Relaxed structures from a DFT study of Al(Me-amd)(C2H5) adsorbed on Al/Rh-terminated RhAl(110)

They can include metastable forms and reference structures, such as a clean host or a free molecule. Learned potentials proposed many of the starting structures, and made any amorphous part.

A slab (Al33C6H14N2Rh32), relaxed in rev-vdW-DF2 with the first 32 atoms held:
87
Lattice="10.3569 0 0 -3.4523 9.7646 0 0 0 25" pbc="T T F"
Rh 0.863 1.221 6
Al 3.452 1.221 6
Rh 6.042 1.221 6
Al 8.631 1.221 6
Al 0 3.662 6
Rh 2.589 3.662 6
Al 5.178 3.662 6
Rh 7.768 3.662 6
Rh -0.863 6.103 6
Al 1.726 6.103 6
Rh 4.315 6.103 6
Al 6.905 6.103 6
Al -1.726 8.544 6
Rh 0.863 8.544 6
Al 3.452 8.544 6
Rh 6.042 8.544 6
Al 0 0 8.114
Rh 2.589 0 8.114
Al 5.178 0 8.114
Rh 7.768 0 8.114
Rh -0.863 2.441 8.114
Al 1.726 2.441 8.114
Rh 4.315 2.441 8.114
Al 6.905 2.441 8.114
Al -1.726 4.882 8.114
Rh 0.863 4.882 8.114
Al 3.452 4.882 8.114
Rh 6.042 4.882 8.114
Rh -2.589 7.324 8.114
Al 0 7.324 8.114
Rh 2.589 7.324 8.114
Al 5.179 7.324 8.114
Rh 0.856 1.229 10.176
Al 3.451 1.22 10.243
Rh 6.064 1.202 10.205
Rh 2.591 3.66 10.185
Al 5.181 3.666 10.242
Rh 7.778 3.658 10.179
Rh -0.863 6.104 10.189
Al 1.718 6.091 10.244
Rh 4.304 6.105 10.182
Al 6.906 6.102 10.249
Al -1.723 8.542 10.242
Rh 0.871 8.535 10.181
Rh 6.019 8.56 10.203
Al 8.63 1.22 10.278
Al 0.005 3.669 10.253
Al 3.459 8.552 10.284
Rh 4.328 2.446 12.243
Rh 6.052 4.872 12.249
Rh -0.873 9.763 12.24
Rh -0.846 2.458 12.263
Rh 0.876 4.894 12.263
Rh -2.585 7.332 12.254
Rh 2.604 7.333 12.314
Al 0.026 0.007 12.371
Al 1.746 2.451 12.431
Al 6.909 2.463 12.374
Al -1.717 4.902 12.44
Al 5.191 7.271 12.391
Al 1.677 9.754 12.407
Rh 4.32 9.758 12.399
Al 3.46 4.892 12.463
Al 0.018 7.333 12.471
Al 2.961 8.081 14.617
N 4.201 9.656 14.816
H 6.177 9.015 15.081
H 9.443 1.015 15.179
N 2.019 9.746 15.207
C 6.618 0.632 15.328
H -0.063 9.651 15.308
C 8.969 0.053 15.44
H 4.03 1.536 15.399
H 3.446 4.955 15.351
H 5.986 2.651 15.604
C 4.211 0.495 15.713
H 7.75 2.412 15.757
H 4.946 5.795 15.765
C 6.77 1.97 15.972
C 3.909 5.624 16.098
C 3.121 6.931 16.233
H 5.448 9.735 16.539
H 2.089 6.71 16.566
H 4.184 0.441 16.816
H 3.954 5.059 17.046
H 3.563 7.566 17.024
H 6.648 1.886 17.066

A slab (Al33C6H14N2Rh32), relaxed in rev-vdW-DF2 with the first 32 atoms held:
87
Lattice="10.3569 0 0 -3.4523 9.7646 0 0 0 25" pbc="T T F"
Rh 0.863 1.221 6
Al 3.452 1.221 6
Rh 6.042 1.221 6
Al 8.631 1.221 6
Al 0 3.662 6
Rh 2.589 3.662 6
Al 5.178 3.662 6
Rh 7.768 3.662 6
Rh -0.863 6.103 6
Al 1.726 6.103 6
Rh 4.315 6.103 6
Al 6.905 6.103 6
Al -1.726 8.544 6
Rh 0.863 8.544 6
Al 3.452 8.544 6
Rh 6.042 8.544 6
Al 0 0 8.114
Rh 2.589 0 8.114
Al 5.178 0 8.114
Rh 7.768 0 8.114
Rh -0.863 2.441 8.114
Al 1.726 2.441 8.114
Rh 4.315 2.441 8.114
Al 6.905 2.441 8.114
Al -1.726 4.882 8.114
Rh 0.863 4.882 8.114
Al 3.452 4.882 8.114
Rh 6.042 4.882 8.114
Rh -2.589 7.324 8.114
Al 0 7.324 8.114
Rh 2.589 7.324 8.114
Al 5.179 7.324 8.114
Rh 0.866 1.219 10.187
Rh 6.035 1.223 10.185
Al 8.63 1.218 10.243
Al -0.005 3.665 10.247
Rh 2.598 3.656 10.181
Rh 7.772 3.666 10.196
Rh -0.879 6.105 10.191
Al 1.723 6.101 10.239
Rh 4.312 6.105 10.186
Rh 0.864 8.546 10.189
Al 3.455 8.546 10.247
Rh 6.051 8.54 10.183
Al -1.718 8.558 10.241
Al 3.452 1.221 10.256
Al 5.181 3.661 10.251
Al 6.902 6.088 10.251
Rh 7.766 0.003 12.247
Rh -0.865 2.443 12.247
Rh 0.864 4.881 12.229
Rh 4.316 2.444 12.265
Rh 6.048 4.885 12.256
Rh 2.584 7.322 12.251
Rh 7.753 7.336 12.29
Rh -0.865 9.761 12.266
Al 5.18 0.002 12.431
Al 1.725 2.441 12.42
Al 6.911 2.444 12.407
Al 3.452 4.885 12.431
Al -0.022 7.301 12.398
Al 5.182 7.334 12.428
Al 6.894 9.757 12.453
Al -1.705 4.893 12.734
Al -2.366 7.014 14.693
N -1.759 5.087 14.915
H 6.951 3.818 15.134
H 4.921 7.944 15.247
H 8.508 2.986 15.342
H 1.561 7.321 15.279
N -0.509 6.847 15.407
C -0.566 5.536 15.455
H 0.413 3.636 15.573
C 7.965 3.925 15.55
H 0.464 8.677 15.628
H 1.481 5.045 15.84
H 5.103 6.287 15.843
C 0.65 7.614 15.831
C 0.478 4.635 16.024
C 5.341 7.34 16.07
C 6.85 7.569 16.22
H 7.049 8.638 16.424
H 7.883 4.067 16.641
H 0.832 7.486 16.911
H 4.78 7.615 16.981
H 0.344 4.54 17.116
H 7.233 7.022 17.103

A slab (Al33C6H14N2Rh32), relaxed in rev-vdW-DF2 with the first 32 atoms held:
87
Lattice="10.3569 0 0 -3.4523 9.7646 0 0 0 25" pbc="T T F"
Rh 0.863 1.221 6
Al 3.452 1.221 6
Rh 6.042 1.221 6
Al 8.631 1.221 6
Al 0 3.662 6
Rh 2.589 3.662 6
Al 5.178 3.662 6
Rh 7.768 3.662 6
Rh -0.863 6.103 6
Al 1.726 6.103 6
Rh 4.315 6.103 6
Al 6.905 6.103 6
Al -1.726 8.544 6
Rh 0.863 8.544 6
Al 3.452 8.544 6
Rh 6.042 8.544 6
Al 0 0 8.114
Rh 2.589 0 8.114
Al 5.178 0 8.114
Rh 7.768 0 8.114
Rh -0.863 2.441 8.114
Al 1.726 2.441 8.114
Rh 4.315 2.441 8.114
Al 6.905 2.441 8.114
Al -1.726 4.882 8.114
Rh 0.863 4.882 8.114
Al 3.452 4.882 8.114
Rh 6.042 4.882 8.114
Rh -2.589 7.324 8.114
Al 0 7.324 8.114
Rh 2.589 7.324 8.114
Al 5.179 7.324 8.114
Rh 0.846 1.235 10.177
Al 3.46 1.215 10.229
Rh 6.043 1.216 10.189
Rh 2.578 3.662 10.185
Al 5.185 3.657 10.241
Rh 7.777 3.66 10.187
Rh -0.853 6.105 10.203
Rh 4.321 6.1 10.171
Al 6.903 6.098 10.232
Al -1.729 8.544 10.234
Rh 0.87 8.539 10.228
Rh 6.035 8.549 10.178
Al 3.455 8.56 10.234
Al 8.626 1.224 10.252
Al -0.003 3.666 10.255
Al 1.719 6.097 10.254
Rh 2.552 0.038 12.204
Rh 4.324 2.407 12.229
Rh 6.061 4.877 12.245
Rh 7.735 7.323 12.226
Rh -0.856 2.454 12.268
Rh 0.893 4.927 12.33
Rh 2.617 7.288 12.257
Rh 4.289 9.757 12.253
Al 10.334 -0.001 12.405
Al 6.898 2.429 12.407
Al 1.721 2.481 12.443
Al 3.497 4.844 12.375
Al -1.701 4.894 12.432
Al 5.163 7.31 12.458
Al -0.073 7.385 12.572
Al 1.71 9.647 12.789
Al 1.713 6.317 14.333
N 0.109 7.551 14.774
N 1.291 9.575 14.755
H 6.237 1.243 15.043
H -0.953 5.758 15.026
H -1.929 7.203 15.35
C 0.441 8.76 15.352
C 5.288 0.945 15.513
H 4.617 1.82 15.486
H 4.342 4.979 15.521
C -0.926 6.762 15.475
H 3.052 3.788 15.732
C 3.466 4.726 16.141
C 2.417 5.845 16.13
H -0.701 6.641 16.545
H 5.504 0.674 16.556
H 2.843 6.772 16.56
H -1.302 8.978 16.57
C -0.218 9.142 16.651
H 1.566 5.572 16.78
H 3.399 0.43 16.894
H 3.838 4.507 17.157
H 0.143 8.526 17.49

A slab (Al33C6H14N2Rh32), relaxed in rev-vdW-DF2 with the first 32 atoms held:
87
Lattice="10.3569 0 0 -3.4523 9.7646 0 0 0 25" pbc="T T F"
Rh 0.863 1.221 6
Al 3.452 1.221 6
Rh 6.042 1.221 6
Al 8.631 1.221 6
Al 0 3.662 6
Rh 2.589 3.662 6
Al 5.178 3.662 6
Rh 7.768 3.662 6
Rh -0.863 6.103 6
Al 1.726 6.103 6
Rh 4.315 6.103 6
Al 6.905 6.103 6
Al -1.726 8.544 6
Rh 0.863 8.544 6
Al 3.452 8.544 6
Rh 6.042 8.544 6
Al 0 0 8.114
Rh 2.589 0 8.114
Al 5.178 0 8.114
Rh 7.768 0 8.114
Rh -0.863 2.441 8.114
Al 1.726 2.441 8.114
Rh 4.315 2.441 8.114
Al 6.905 2.441 8.114
Al -1.726 4.882 8.114
Rh 0.863 4.882 8.114
Al 3.452 4.882 8.114
Rh 6.042 4.882 8.114
Rh -2.589 7.324 8.114
Al 0 7.324 8.114
Rh 2.589 7.324 8.114
Al 5.179 7.324 8.114
Rh 0.865 1.219 10.187
Al 3.442 1.207 10.241
Rh 6.034 1.235 10.191
Al 8.626 1.224 10.247
Al 0.002 3.663 10.244
Rh 2.596 3.655 10.183
Rh 7.765 3.656 10.196
Rh -0.867 6.108 10.185
Al 1.725 6.099 10.247
Rh 4.313 6.105 10.186
Rh 0.862 8.543 10.189
Al 3.453 8.547 10.239
Rh 6.05 8.538 10.181
Al 5.191 3.669 10.251
Al 6.906 6.101 10.251
Al -1.726 8.544 10.257
Rh 7.769 0.001 12.229
Rh 9.491 2.442 12.247
Rh 0.86 4.883 12.247
Rh 2.592 0.003 12.266
Rh 4.298 2.449 12.29
Rh 6.041 4.876 12.255
Rh 2.589 7.329 12.251
Rh 7.765 7.322 12.265
Al 0 0.002 12.421
Al 5.192 0.028 12.398
Al 3.444 4.875 12.429
Al 8.631 4.876 12.407
Al -0.002 7.322 12.431
Al 5.176 7.324 12.43
Al 1.728 2.454 12.453
Al 6.9 2.419 12.734
Al 4.675 2.315 14.693
N 6.692 2.413 14.916
H 7.306 4.4 15.129
H 2.73 4.864 15.249
H 8.628 3.232 15.348
H 2.289 8.289 15.268
N 5.475 0.63 15.407
C 6.685 1.139 15.457
H 8.808 0.899 15.602
C 7.558 3.414 15.55
H 0.645 8.85 15.647
C 1.71 9.041 15.833
H 4.416 9.158 15.814
H 4.343 5.273 15.852
C 7.891 0.472 16.028
C 3.44 4.68 16.074
C 3.755 3.186 16.221
H 2.824 2.625 16.422
H 7.391 3.446 16.64
H 1.911 8.911 16.909
H 2.983 5.106 16.985
H 7.915 0.6 17.124
H 4.401 3.018 17.105

A slab (Al33C6H14N2Rh32), relaxed in rev-vdW-DF2 with the first 32 atoms held:
87
Lattice="10.3569 0 0 -3.4523 9.7646 0 0 0 25" pbc="T T F"
Rh 0.863 1.221 6
Al 3.452 1.221 6
Rh 6.042 1.221 6
Al 8.631 1.221 6
Al 0 3.662 6
Rh 2.589 3.662 6
Al 5.178 3.662 6
Rh 7.768 3.662 6
Rh -0.863 6.103 6
Al 1.726 6.103 6
Rh 4.315 6.103 6
Al 6.905 6.103 6
Al -1.726 8.544 6
Rh 0.863 8.544 6
Al 3.452 8.544 6
Rh 6.042 8.544 6
Al 0 0 8.114
Rh 2.589 0 8.114
Al 5.178 0 8.114
Rh 7.768 0 8.114
Rh -0.863 2.441 8.114
Al 1.726 2.441 8.114
Rh 4.315 2.441 8.114
Al 6.905 2.441 8.114
Al -1.726 4.882 8.114
Rh 0.863 4.882 8.114
Al 3.452 4.882 8.114
Rh 6.042 4.882 8.114
Rh -2.589 7.324 8.114
Al 0 7.324 8.114
Rh 2.589 7.324 8.114
Al 5.179 7.324 8.114
Rh 0.867 1.218 10.177
Al 3.451 1.216 10.238
Rh 6.039 1.219 10.177
Al 8.632 1.229 10.231
Al -0.007 3.658 10.231
Rh 2.59 3.674 10.208
Al 5.169 3.651 10.235
Rh 7.768 3.661 10.168
Rh -0.862 6.105 10.177
Rh 4.309 6.108 10.241
Al 6.911 6.115 10.235
Al -1.722 8.547 10.238
Rh 0.877 8.534 10.182
Rh 6.029 8.54 10.208
Al 1.733 6.108 10.273
Al 3.449 8.535 10.273
Rh 7.761 0.057 12.232
Rh 4.315 2.425 12.239
Rh 9.492 2.442 12.239
Rh 0.81 4.87 12.232
Rh 6.07 4.863 12.246
Rh -2.573 7.329 12.239
Rh -0.86 9.762 12.247
Al 0.015 0.015 12.404
Al 5.17 0.011 12.414
Al 1.718 2.423 12.404
Al -0.014 7.327 12.417
Rh 2.543 7.352 12.368
Al 6.908 2.473 12.453
Al 3.441 4.849 12.533
Al 8.603 4.87 12.45
Al 5.207 7.349 12.525
C 3.328 6.801 14.358
N 3.444 5.307 14.465
N 4.772 7.202 14.451
Al 5.408 5.342 14.593
H 1.447 4.694 14.935
H 4.682 9.28 14.959
H 6.234 8.462 15.247
H 2.733 3.509 15.255
C 2.488 4.582 15.304
H 1.411 7.069 15.331
C 5.141 8.331 15.305
H 2.432 8.519 15.326
C 2.444 7.426 15.421
H 8.309 4.292 15.479
H 8.155 5.96 16.049
C 6.317 4.772 16.258
C 7.844 4.923 16.255
H 2.53 4.902 16.358
H 2.814 7.169 16.434
H 4.867 8.164 16.36
H 6.04 3.72 16.451
H 5.876 5.359 17.085
H 8.294 4.631 17.219
